Relaxed structures from a DFT study of an O vacancy near the interface of orthorhombic Hf0.5Zr0.5O2(100) on amorphous SiO2

They can include metastable forms and reference structures, such as a clean host or a free molecule. Learned potentials proposed many of the starting structures, and made any amorphous part.

A reaction's end (HHf25O173Si37Zr25, charge +1), relaxed in r2SCAN:
261
Lattice="11.3069 0 0 0.0483 11.343 0 0 0 25.8547" pbc="T T T"
O 3.071 6.033 0.034
O 9.777 7.954 0.091
O 11.186 10.239 0.084
O 6.662 1.048 0.154
O 10.771 4.936 0.199
O 0.579 6.939 0.157
O 5.1 7.629 0.225
O 7.36 8.894 0.214
O 5.141 4.176 0.311
O 2.435 10.921 0.354
H 11.101 3.034 0.679
Zr 2.357 1.847 0.971
Zr 8.954 4.285 1.016
Hf 1.461 5.272 1.018
Hf 3.616 9.302 0.984
Hf 5.955 2.722 1.307
Zr 4.765 5.832 1.288
Zr 0.038 8.6 1.279
Zr 6.825 10.701 1.265
Hf 10.346 0.595 1.409
O 10.518 2.855 1.437
Hf 8.236 7.457 1.409
O 4.191 1.733 1.812
O 6.687 6.155 1.844
O 1.953 8.449 1.843
O 8.763 10.666 1.825
O 1.73 3.477 2.403
O 5.287 10.099 2.377
O 0.918 1.051 2.468
O 7.643 3.338 2.479
O 3.077 5.549 2.471
O 8.891 5.655 2.619
O 4.216 7.856 2.634
O 9.89 7.96 2.603
O 6.443 1.031 2.744
O 11.025 10.244 2.7
O 0.656 6.246 2.845
O 5.225 4.142 2.953
O 7.45 8.655 2.97
O 3.005 10.749 3.04
O 9.703 1.459 3.205
Zr 4.562 0.524 3.63
Zr 0.158 2.735 3.638
Zr 2.458 7.386 3.628
Zr 7.034 5.133 3.703
Zr 9.256 9.734 3.754
Hf 3.379 4.078 3.983
Hf 10.296 6.345 4.027
Hf 5.643 8.619 3.968
Hf 1.246 10.892 3.98
Hf 7.883 1.8 4.068
O 3.446 2.024 4.426
O 10.311 4.23 4.379
O 5.806 6.551 4.461
O 1.225 8.793 4.463
O 8.013 11.085 4.558
O 0.482 1.289 5.043
O 2.752 5.813 5.028
O 5.041 10.357 5.037
O 7.253 3.572 5.088
O 9.545 8.104 5.083
O 1.64 3.559 5.228
O 8.481 5.827 5.233
O 3.905 8.1 5.241
O 6.139 1.312 5.349
O 10.703 10.394 5.289
O 4.635 4.25 5.677
O 0.191 6.524 5.694
O 6.92 8.806 5.691
O 2.462 11.105 5.715
O 9.145 2.033 5.77
Zr 2.287 1.824 6.308
Zr 9.074 4.087 6.326
Zr 4.557 6.356 6.281
Zr 0.048 8.645 6.295
Zr 6.82 10.898 6.323
Hf 1.345 5.132 6.647
Hf 8.1 7.437 6.612
Hf 3.627 9.699 6.627
Hf 10.331 0.64 6.651
Hf 5.82 2.902 6.684
O 10.927 3.985 7.134
O 6.408 6.215 7.09
O 1.906 8.573 7.116
O 4.112 1.75 7.188
O 8.656 10.841 7.186
O 0.804 1.141 7.605
O 7.607 3.445 7.73
O 3.116 5.676 7.653
O 9.882 7.96 7.651
O 5.377 10.242 7.683
O 11.012 10.23 7.847
O 1.969 3.409 7.946
O 8.758 5.702 7.855
O 4.261 7.986 7.852
O 6.502 1.177 7.992
O 0.731 6.268 8.332
O 7.492 8.563 8.329
O 9.744 1.766 8.431
O 5.207 3.972 8.419
O 3.04 10.827 8.38
Zr 6.926 5.234 8.937
Zr 2.486 7.44 8.885
Zr 9.19 9.748 8.919
Zr 4.729 0.651 8.995
Zr 0.16 2.898 8.974
Hf 10.198 6.435 9.197
Hf 1.199 10.838 9.168
Hf 5.676 8.717 9.31
Hf 7.91 1.941 9.38
Hf 3.402 4.042 9.378
O 1.187 8.777 9.646
O 5.676 6.623 9.68
O 10.286 4.368 9.818
O 3.504 1.981 9.998
O 8.257 11.291 9.974
O 0.608 1.231 10.124
O 9.592 8.169 10.245
O 2.712 5.836 10.254
O 5.126 10.476 10.283
O 7.28 3.72 10.424
O 8.395 5.994 10.415
O 10.693 10.399 10.384
O 3.874 8.217 10.54
O 1.584 3.56 10.646
O 6.166 1.47 10.654
O 7.013 8.969 10.937
O 11.3 6.562 11.024
O 4.643 4.309 11.062
O 2.233 10.849 11.138
O 9.147 2.222 11.159
Zr 2.161 1.562 11.549
Zr 9.023 4.3 11.52
Zr 4.434 6.422 11.465
Zr 0.129 8.686 11.469
Hf 9.991 0.431 11.698
Zr 6.726 10.975 11.715
Hf 1.217 5.286 11.88
Hf 8.229 7.581 11.854
Hf 5.887 3.063 12.15
O 6.369 6.407 12.161
O 1.829 8.238 12.292
Hf 3.347 9.529 12.339
O 10.855 4.012 12.525
O 0.26 1.502 12.631
O 8.457 11.127 12.609
O 2.994 5.828 12.855
O 9.883 8.209 12.896
O 3.466 0.992 12.984
O 8.768 5.835 13.011
O 10.973 10.352 12.967
O 5.165 10.4 13.123
O 6.074 1.285 13.172
O 7.441 3.837 13.246
O 4.602 7.776 13.19
O 1.883 3.29 13.297
Si 0.266 2.894 13.436
O 7.276 8.327 13.53
O 4.517 3.439 13.6
Si 6.095 7.273 13.581
Si 4.784 0.514 13.823
O 0.784 5.873 13.796
Si 10.331 9.3 14.043
Si 7.805 5.181 14.173
O 2.688 9.882 14.19
Si 3.15 3.521 14.421
Si 2.263 6.143 14.352
O 6.481 6.059 14.627
O 0.302 8.728 14.832
O 11.009 2.7 14.883
O 9.195 9.617 15.146
O 2.875 4.904 15.201
O 2.532 7.464 15.214
Si 1.865 8.949 15.211
O 4.738 0.666 15.446
O 2.857 2.359 15.51
O 8.689 4.988 15.502
O 0.353 0.292 15.971
Si 11.062 1.77 16.207
Si 4.091 1.829 16.414
O 9.521 7.357 16.449
O 9.517 1.578 16.627
O 5.069 3.131 16.572
Si 9.209 8.946 16.642
Si 9.418 5.771 16.739
O 1.776 9.57 16.723
O 10.818 5.017 17.055
Si 0.531 10.513 17.164
O 0.57 2.638 17.299
O 7.51 3.054 17.383
O 7.784 9.138 17.434
O 10.444 9.688 17.409
Si 6.045 3.557 17.795
O 3.656 1.401 17.923
Si 8.729 2.16 17.908
Si 11.12 3.815 18.119
O 8.64 5.563 18.121
O 6.094 5.137 18.174
O 0.758 0.037 18.508
O 8.144 0.913 18.732
O 9.781 3.097 18.727
Si 7.093 8.899 18.911
Si 7.344 5.785 19.022
O 5.559 2.728 19.094
O 5.484 9.091 19.201
O 0.742 4.33 19.31
O 7.309 7.358 19.305
Si 4.244 1.841 19.395
O 1.304 6.909 19.7
O 7.841 9.912 19.924
Si 8.47 0.028 20.039
Si 0.338 10.972 20.003
O 0.65 9.406 20.06
O 4.676 0.521 20.194
O 10.091 11.214 20.22
O 7.504 4.995 20.419
Si 1.233 5.429 20.354
O 3.306 2.666 20.45
O 3.133 8.673 20.506
Si 1.576 8.234 20.598
Si 4.742 8.804 20.637
O 2.716 5.128 20.9
O 1.044 0.475 21.14
O 7.928 0.833 21.3
O 5.14 4.32 21.31
O 5.345 7.459 21.317
Si 3.606 3.922 21.467
Si 6.669 4.56 21.73
O 0.259 5.471 21.659
Si 4.692 0.166 21.781
O 5.087 9.939 21.751
O 1.006 7.944 22.101
O 7.304 3.216 22.338
O 3.269 0.412 22.461
Si 7.26 1.613 22.514
Si 1.695 0.666 22.59
O 5.734 1.076 22.613
O 6.65 5.764 22.823
Si 0.51 6.571 22.825
Si 5.633 7.021 22.843
O 3.339 3.719 23.066
O 1.382 2.141 23.202
O 4.238 6.681 23.57
O 6.311 8.22 23.722
O 1.185 10.924 23.68
O 8.123 1.254 23.831
O 1.758 6.211 23.774
O 10.493 6.577 23.754
Si 2.48 2.9 24.165
Si 2.971 6.976 24.533
O 3.278 1.791 25.02
O 2.849 8.49 25.073
Si 5.981 8.675 25.214
Si 1.1 11.09 25.267
Si 8.204 1.536 25.421
Si 10.313 6.461 25.365
O 1.838 3.649 25.54
O 5.26 10.082 25.598
O 7.778 3.147 25.722
O 8.656 5.942 25.748
O 0.52 1.216 25.771

A reaction's end (HHf25O173Si37Zr25, charge +1), relaxed in HSE06:
261
Lattice="11.3069 0 0 0.0483 11.343 0 0 0 25.8547" pbc="T T T"
O 3.112 6.034 0.052
O 9.818 7.957 0.102
O 10.855 4.926 0.237
O 0.612 6.944 0.194
O 5.129 7.655 0.24
O 7.403 8.9 0.235
O 11.224 10.251 0.152
O 6.784 1.117 0.255
O 5.29 4.209 0.351
O 2.47 10.935 0.363
Zr 2.314 1.901 0.957
Hf 1.48 5.242 1.026
Hf 3.631 9.313 1.01
Zr 9.126 4.159 1.067
Zr 4.795 5.861 1.306
Zr 0.059 8.588 1.298
Zr 6.852 10.659 1.348
Hf 8.276 7.42 1.405
Hf 10.48 0.638 1.542
Hf 5.869 2.729 1.452
O 10.457 2.797 1.669
O 8.796 10.822 1.816
O 4.136 1.762 1.875
O 6.671 6.244 1.934
O 1.972 8.473 1.87
O 1.737 3.487 2.415
O 5.274 10.097 2.401
O 0.98 1.04 2.522
O 7.656 3.288 2.452
O 3.116 5.546 2.484
O 8.906 5.627 2.642
O 4.23 7.845 2.648
O 9.887 7.976 2.614
O 11.054 10.24 2.73
O 6.403 1.006 2.797
O 0.681 6.276 2.871
O 7.471 8.795 2.918
O 5.25 4.14 2.98
O 3.015 10.728 3.082
O 9.761 1.323 3.392
Zr 0.123 2.751 3.64
Zr 2.472 7.389 3.632
Zr 4.53 0.5 3.675
Zr 7.07 5.131 3.709
Zr 9.278 9.771 3.754
Hf 3.373 4.085 4.009
Hf 10.303 6.357 4.041
Hf 5.67 8.612 3.978
Hf 1.263 10.889 4.039
Hf 7.9 1.768 4.101
O 10.337 4.247 4.431
O 3.485 2.037 4.476
O 5.859 6.554 4.489
O 1.26 8.794 4.5
O 8.013 11.065 4.593
O 2.765 5.828 5.035
O 0.515 1.309 5.075
O 7.277 3.572 5.08
O 9.556 8.13 5.08
O 5.065 10.351 5.053
O 1.669 3.573 5.243
O 8.496 5.833 5.243
O 3.938 8.093 5.25
O 10.729 10.393 5.308
O 6.18 1.304 5.394
O 4.657 4.275 5.684
O 0.193 6.545 5.708
O 6.937 8.81 5.688
O 2.505 11.131 5.73
O 9.143 2.055 5.814
Zr 2.294 1.844 6.32
Zr 9.085 4.093 6.338
Zr 4.575 6.355 6.286
Zr 0.058 8.644 6.306
Zr 6.837 10.888 6.346
Hf 8.11 7.444 6.618
Hf 3.642 9.693 6.639
Hf 10.35 0.653 6.658
Hf 5.829 2.906 6.692
Hf 1.35 5.145 6.654
O 6.414 6.242 7.112
O 1.911 8.594 7.133
O 4.119 1.781 7.214
O 10.931 4.007 7.155
O 8.669 10.863 7.206
O 0.82 1.153 7.615
O 3.123 5.695 7.649
O 7.612 3.46 7.732
O 9.889 7.971 7.654
O 5.384 10.249 7.684
O 1.972 3.424 7.943
O 8.758 5.712 7.858
O 4.262 7.995 7.866
O 11.02 10.238 7.851
O 6.502 1.184 8.011
O 0.747 6.292 8.333
O 7.509 8.6 8.323
O 9.768 1.785 8.44
O 5.224 4.002 8.416
O 3.059 10.842 8.383
Zr 6.933 5.241 8.936
Zr 2.491 7.448 8.885
Zr 9.21 9.758 8.918
Zr 4.733 0.656 8.993
Zr 0.173 2.905 8.973
Hf 10.207 6.436 9.197
Hf 1.215 10.84 9.172
Hf 5.691 8.726 9.313
Hf 7.924 1.945 9.379
Hf 3.415 4.048 9.372
O 5.703 6.638 9.689
O 1.209 8.786 9.658
O 10.305 4.376 9.824
O 3.531 1.994 10.007
O 8.3 11.303 9.99
O 0.633 1.241 10.115
O 2.734 5.847 10.245
O 9.599 8.176 10.239
O 5.16 10.492 10.267
O 7.297 3.728 10.414
O 8.41 5.993 10.411
O 10.711 10.401 10.382
O 3.889 8.222 10.549
O 1.598 3.569 10.621
O 6.191 1.474 10.654
O 7.027 8.988 10.938
O 4.66 4.331 11.049
O 11.317 6.579 11.01
O 2.259 10.867 11.133
O 9.155 2.238 11.156
Zr 2.169 1.569 11.53
Zr 9.034 4.303 11.509
Zr 4.451 6.431 11.455
Zr 0.123 8.689 11.459
Hf 9.978 0.435 11.689
Zr 6.728 10.986 11.711
Hf 8.229 7.584 11.845
Hf 1.23 5.295 11.862
Hf 5.899 3.069 12.129
O 6.375 6.413 12.158
O 1.811 8.264 12.295
Hf 3.337 9.526 12.35
O 10.864 4.022 12.509
O 0.27 1.514 12.608
O 8.444 11.154 12.609
O 2.998 5.858 12.834
O 9.889 8.209 12.883
O 3.458 1.014 12.973
O 8.773 5.835 12.994
O 10.953 10.355 12.956
O 5.155 10.42 13.101
O 6.065 1.295 13.159
O 1.901 3.318 13.243
O 7.451 3.843 13.223
O 4.612 7.776 13.185
Si 0.29 2.907 13.404
O 7.28 8.325 13.522
O 4.53 3.459 13.573
Si 6.103 7.274 13.575
Si 4.772 0.53 13.802
O 0.796 5.88 13.774
Si 10.325 9.3 14.031
Si 7.811 5.183 14.151
O 2.69 9.885 14.205
Si 2.267 6.165 14.331
Si 3.159 3.551 14.375
O 6.492 6.059 14.616
O 0.294 8.748 14.831
O 11.095 2.722 14.869
O 9.183 9.594 15.132
O 2.89 4.925 15.168
O 2.514 7.476 15.215
Si 1.854 8.963 15.22
O 4.714 0.675 15.423
O 2.844 2.387 15.452
O 8.693 4.98 15.479
O 0.337 0.299 15.995
Si 11.081 1.793 16.187
Si 4.051 1.841 16.369
O 9.513 1.655 16.524
O 9.508 7.34 16.458
O 5.046 3.119 16.565
Si 9.188 8.926 16.624
Si 9.402 5.753 16.729
O 1.744 9.579 16.735
O 10.797 5.005 17.072
Si 0.492 10.512 17.178
O 0.562 2.64 17.312
O 7.473 2.991 17.395
O 7.752 9.111 17.396
O 10.41 9.675 17.399
Si 8.733 2.125 17.848
Si 6.013 3.495 17.804
O 3.553 1.432 17.858
Si 11.089 3.799 18.129
O 8.596 5.519 18.087
O 6.06 5.065 18.209
O 0.667 0.031 18.536
O 8.246 0.796 18.6
O 9.752 3.057 18.707
Si 7.047 8.862 18.86
Si 7.319 5.75 19.004
O 5.516 2.621 19.072
O 7.275 7.326 19.248
O 5.439 9.032 19.158
Si 4.145 1.809 19.336
O 0.674 4.309 19.348
O 1.241 6.883 19.72
O 7.768 9.885 19.88
Si 0.287 10.95 20.038
Si 8.494 11.316 19.964
O 4.44 0.422 20.078
O 0.695 9.411 20.083
O 10.032 11.091 20.292
O 3.288 2.667 20.427
O 7.508 5.014 20.424
Si 1.191 5.406 20.379
O 3.129 8.572 20.51
Si 1.56 8.196 20.614
Si 4.728 8.759 20.61
O 2.687 5.11 20.887
O 7.838 0.889 21.12
O 0.936 0.499 21.178
O 5.125 4.352 21.26
O 5.381 7.464 21.331
Si 3.602 3.919 21.437
Si 4.56 0.13 21.667
Si 6.644 4.589 21.714
O 0.261 5.444 21.71
O 5.056 9.934 21.686
O 0.98 7.925 22.112
Si 7.125 1.62 22.325
O 7.252 3.219 22.3
O 3.184 0.328 22.439
O 5.591 1.144 22.378
Si 1.631 0.658 22.611
O 6.637 5.764 22.832
Si 0.518 6.556 22.861
Si 5.647 7.043 22.864
O 3.367 3.69 23.035
O 1.398 2.14 23.23
O 4.255 6.713 23.588
O 7.882 1.134 23.674
O 6.329 8.241 23.742
O 1.13 10.934 23.718
O 1.787 6.234 23.794
O 10.515 6.549 23.801
Si 2.524 2.892 24.161
Si 2.995 6.988 24.564
O 3.311 1.796 25.039
O 2.878 8.5 25.104
Si 8.022 1.618 25.171
Si 6.021 8.697 25.24
Si 1.12 11.09 25.307
Si 10.349 6.44 25.415
O 8.128 3.164 25.512
O 1.919 3.666 25.529
H 9.264 0.913 25.616
O 5.33 10.114 25.645
O 0.552 1.222 25.814
O 8.734 5.914 25.841

A reaction's end (HHf25O173Si37Zr25, charge +1), relaxed in HSE06:
261
Lattice="11.3069 0 0 0.0483 11.343 0 0 0 25.8547" pbc="T T T"
O 3.084 6.019 0.043
O 9.788 7.945 0.112
O 11.209 10.224 0.108
O 6.684 1.034 0.183
O 10.775 4.942 0.234
O 0.587 6.938 0.175
O 5.113 7.622 0.243
O 7.369 8.894 0.23
O 5.177 4.188 0.33
O 2.45 10.924 0.366
H 11.097 3.028 0.671
Zr 2.356 1.839 0.977
Zr 8.961 4.281 1.031
Hf 1.469 5.266 1.032
Hf 3.625 9.296 0.998
Hf 5.965 2.716 1.318
Zr 4.775 5.826 1.299
Zr 0.045 8.588 1.297
Zr 6.83 10.689 1.286
Hf 10.352 0.591 1.417
O 10.516 2.848 1.427
Hf 8.24 7.452 1.422
O 4.185 1.754 1.828
O 8.761 10.685 1.846
O 6.681 6.173 1.877
O 1.952 8.469 1.867
O 1.724 3.474 2.409
O 5.29 10.104 2.391
O 0.916 1.053 2.473
O 7.643 3.348 2.488
O 3.084 5.549 2.475
O 8.887 5.654 2.629
O 4.21 7.86 2.647
O 9.89 7.962 2.614
O 11.019 10.239 2.71
O 6.437 1.033 2.757
O 0.669 6.27 2.853
O 5.233 4.164 2.96
O 7.458 8.679 2.97
O 3.012 10.776 3.049
O 9.715 1.478 3.209
Zr 4.56 0.527 3.633
Zr 0.158 2.728 3.64
Zr 2.459 7.386 3.632
Zr 7.032 5.135 3.711
Zr 9.258 9.731 3.759
Hf 3.387 4.08 3.991
Hf 10.3 6.344 4.034
Hf 5.647 8.62 3.977
Hf 1.248 10.89 3.985
Hf 7.89 1.8 4.077
O 3.473 2.032 4.448
O 10.337 4.236 4.379
O 5.828 6.561 4.48
O 1.248 8.798 4.48
O 8.04 11.094 4.574
O 0.494 1.291 5.039
O 2.762 5.818 5.026
O 5.049 10.365 5.037
O 7.264 3.576 5.089
O 9.553 8.107 5.086
O 1.656 3.554 5.233
O 8.494 5.821 5.239
O 3.919 8.096 5.249
O 10.713 10.388 5.292
O 6.163 1.309 5.363
O 4.65 4.27 5.677
O 0.202 6.541 5.692
O 6.936 8.825 5.686
O 2.472 11.121 5.714
O 9.162 2.051 5.767
Zr 2.291 1.823 6.305
Zr 9.075 4.087 6.328
Zr 4.561 6.356 6.282
Zr 0.052 8.645 6.294
Zr 6.827 10.896 6.322
Hf 10.332 0.641 6.649
Hf 1.347 5.135 6.646
Hf 8.102 7.44 6.613
Hf 3.628 9.701 6.627
Hf 5.822 2.904 6.685
O 10.922 4.006 7.139
O 6.405 6.237 7.1
O 1.901 8.594 7.126
O 4.107 1.774 7.198
O 8.654 10.861 7.2
O 0.804 1.152 7.592
O 3.115 5.69 7.642
O 9.885 7.967 7.648
O 7.61 3.454 7.723
O 5.379 10.251 7.67
O 11.009 10.235 7.843
O 1.962 3.418 7.943
O 8.75 5.709 7.853
O 4.252 7.995 7.856
O 6.492 1.186 7.995
O 0.739 6.284 8.324
O 7.503 8.585 8.321
O 9.755 1.784 8.423
O 5.217 3.993 8.411
O 3.048 10.846 8.37
Zr 6.926 5.238 8.931
Zr 2.482 7.442 8.878
Zr 9.201 9.749 8.912
Zr 4.726 0.652 8.985
Zr 0.164 2.898 8.962
Hf 10.201 6.431 9.192
Hf 1.206 10.834 9.164
Hf 5.682 8.721 9.302
Hf 7.914 1.941 9.374
Hf 3.407 4.038 9.374
O 5.693 6.631 9.68
O 1.199 8.78 9.651
O 10.303 4.369 9.822
O 3.523 1.985 10.005
O 8.293 11.299 9.982
O 0.629 1.237 10.1
O 2.724 5.839 10.238
O 9.592 8.171 10.235
O 5.147 10.486 10.258
O 7.29 3.724 10.409
O 8.405 5.987 10.407
O 10.704 10.396 10.376
O 3.88 8.215 10.537
O 6.183 1.47 10.646
O 1.597 3.557 10.635
O 7.018 8.984 10.93
O 4.654 4.325 11.048
O 11.309 6.571 11.009
O 9.147 2.232 11.147
O 2.248 10.862 11.124
Zr 4.438 6.425 11.448
Zr 2.158 1.561 11.534
Zr 9.026 4.297 11.506
Zr 0.115 8.683 11.457
Hf 9.965 0.426 11.683
Zr 6.717 10.981 11.705
Hf 8.22 7.58 11.841
Hf 1.215 5.282 11.865
Hf 5.887 3.065 12.134
O 6.365 6.411 12.148
O 1.807 8.258 12.283
Hf 3.333 9.522 12.337
O 10.851 4.008 12.517
O 0.256 1.503 12.599
O 8.432 11.148 12.603
O 2.989 5.84 12.829
O 9.878 8.204 12.883
O 3.445 0.998 12.978
O 8.762 5.829 12.991
O 10.942 10.348 12.951
O 5.15 10.413 13.097
O 6.054 1.288 13.151
O 7.439 3.841 13.227
O 4.6 7.771 13.173
O 1.875 3.286 13.286
Si 0.261 2.885 13.419
O 7.269 8.321 13.516
O 4.507 3.436 13.573
Si 6.091 7.27 13.566
Si 4.766 0.522 13.805
O 0.789 5.867 13.776
Si 10.318 9.294 14.032
Si 7.801 5.184 14.154
O 2.687 9.874 14.19
Si 2.263 6.145 14.329
Si 3.147 3.522 14.402
O 6.475 6.056 14.607
O 0.294 8.736 14.818
O 11.004 2.673 14.863
O 9.186 9.601 15.14
O 2.882 4.909 15.173
O 2.516 7.462 15.2
Si 1.855 8.947 15.203
O 4.73 0.67 15.427
O 2.861 2.371 15.501
O 8.678 5 15.489
O 0.34 0.294 15.988
Si 11.048 1.77 16.204
Si 4.09 1.83 16.4
O 9.508 7.355 16.456
O 9.504 1.587 16.622
O 5.072 3.124 16.562
Si 9.199 8.942 16.638
Si 9.399 5.771 16.735
O 1.76 9.566 16.715
O 10.797 5.019 17.056
Si 0.52 10.507 17.168
O 0.55 2.648 17.289
O 7.498 3.039 17.394
O 7.777 9.138 17.433
O 10.434 9.682 17.401
Si 6.035 3.551 17.791
O 3.654 1.401 17.907
Si 8.723 2.155 17.911
Si 11.102 3.818 18.116
O 8.618 5.557 18.111
O 6.081 5.13 18.168
O 0.744 0.02 18.518
O 8.163 0.906 18.744
O 9.77 3.097 18.724
Si 7.083 8.897 18.907
Si 7.326 5.782 19.015
O 5.539 2.729 19.087
O 5.475 9.082 19.204
O 0.714 4.329 19.315
O 7.295 7.354 19.29
Si 4.23 1.838 19.382
O 1.292 6.893 19.71
O 7.825 9.91 19.92
Si 8.472 0.014 20.048
Si 0.333 10.951 20.014
O 0.663 9.392 20.061
O 4.657 0.52 20.183
O 10.087 11.172 20.236
O 3.296 2.661 20.44
O 7.477 5.001 20.415
Si 1.219 5.416 20.363
O 3.132 8.636 20.51
Si 1.574 8.214 20.603
Si 4.736 8.795 20.64
O 2.703 5.108 20.894
O 1.028 0.452 21.159
O 7.943 0.822 21.311
O 5.125 4.304 21.33
O 5.354 7.467 21.334
Si 3.591 3.906 21.466
Si 6.656 4.555 21.73
O 0.263 5.461 21.679
O 5.062 9.941 21.743
Si 4.678 0.168 21.768
O 0.994 7.934 22.102
O 7.301 3.209 22.322
O 3.262 0.421 22.457
Si 7.257 1.609 22.51
Si 1.687 0.651 22.603
O 5.733 1.07 22.59
O 6.644 5.757 22.824
Si 0.514 6.566 22.838
Si 5.638 7.022 22.856
O 3.307 3.698 23.059
O 1.364 2.119 23.222
O 4.246 6.688 23.586
O 6.319 8.214 23.741
O 1.2 10.907 23.699
O 8.103 1.259 23.837
O 1.768 6.227 23.784
O 10.503 6.563 23.777
Si 2.462 2.886 24.173
Si 2.983 6.972 24.552
O 3.269 1.792 25.034
O 2.864 8.481 25.1
Si 5.99 8.668 25.232
Si 1.114 11.079 25.284
Si 8.214 1.525 25.427
Si 10.323 6.457 25.388
O 1.83 3.636 25.551
O 5.273 10.071 25.623
O 7.803 3.132 25.748
O 0.529 1.201 25.785
O 8.668 5.934 25.773
